Relaxed crystal structures

RbLi2As (Pmmn), relaxed in r2SCAN+rVV10:
{"group": "Pmmn", "origin": 2, "cell": {"a": 4.45, "b": 6.877, "c": 6.431}, "sites": [["Rb", "2a", 0.25, 0.25, 0.0979], ["Li", "4e", 0.25, 0.0601, 0.5875], ["As", "2b", 0.25, 0.75, 0.3564]]}

Li5CuAs2 (P-6m2), relaxed in r2SCAN+rVV10:
{"group": "P-6m2", "cell": {"a": 4.224, "c": 7.799}, "sites": [["Cu", "1a", 0, 0, 0], ["As", "1c", "1/3", "2/3", 0], ["Li", "1b", 0, 0, 0.5], ["As", "1f", "2/3", "1/3", 0.5], ["Li", "2h", "1/3", "2/3", 0.338], ["Li", "2i", "2/3", "1/3", 0.1664]]}

Li5CuAs2 (Pmmn), relaxed in r2SCAN+rVV10:
{"group": "Pmmn", "origin": 2, "cell": {"a": 4.231, "b": 7.799, "c": 7.347}, "sites": [["Cu", "2a", 0.25, 0.25, 0.2494], ["Li", "2b", 0.25, 0.75, 0.2542], ["As", "2a", 0.25, 0.25, 0.5786], ["As", "2b", 0.25, 0.75, 0.9147], ["Li", "4e", 0.25, 0.5866, 0.5873], ["Li", "4e", 0.25, 0.0847, 0.9208]]}

Li5CuSbAs (Pmma), relaxed in r2SCAN+rVV10:
{"group": "Pmma", "cell": {"a": 8.096, "b": 4.359, "c": 7.649}, "sites": [["Cu", "2e", 0.25, 0, 0.99], ["Sb", "2e", 0.25, 0, 0.3294], ["Li", "2f", 0.25, 0.5, 0.5135], ["As", "2f", 0.25, 0.5, 0.8409], ["Li", "4i", 0.5882, 0, 0.3156], ["Li", "4j", 0.5871, 0.5, 0.8472]]}

Na5AgAs2 (Pmmn), relaxed in r2SCAN:
{"group": "Pmmn", "origin": 2, "cell": {"a": 4.837, "b": 9.037, "c": 8.444}, "sites": [["Ag", "2a", 0.25, 0.25, 0.2496], ["Na", "2b", 0.25, 0.75, 0.2567], ["As", "2a", 0.25, 0.25, 0.5702], ["As", "2b", 0.25, 0.75, 0.9126], ["Na", "4e", 0.25, 0.5833, 0.5903], ["Na", "4e", 0.25, 0.0823, 0.9244]]}

Li5CuSbAs (Pmma), relaxed in r2SCAN:
{"group": "Pmma", "cell": {"a": 8.127, "b": 4.389, "c": 7.688}, "sites": [["Cu", "2e", 0.25, 0, 0.0132], ["As", "2e", 0.25, 0, 0.3269], ["Li", "2f", 0.25, 0.5, 0.4844], ["Sb", "2f", 0.25, 0.5, 0.8322], ["Li", "4i", 0.5763, 0, 0.3249], ["Li", "4j", 0.5948, 0.5, 0.8376]]}
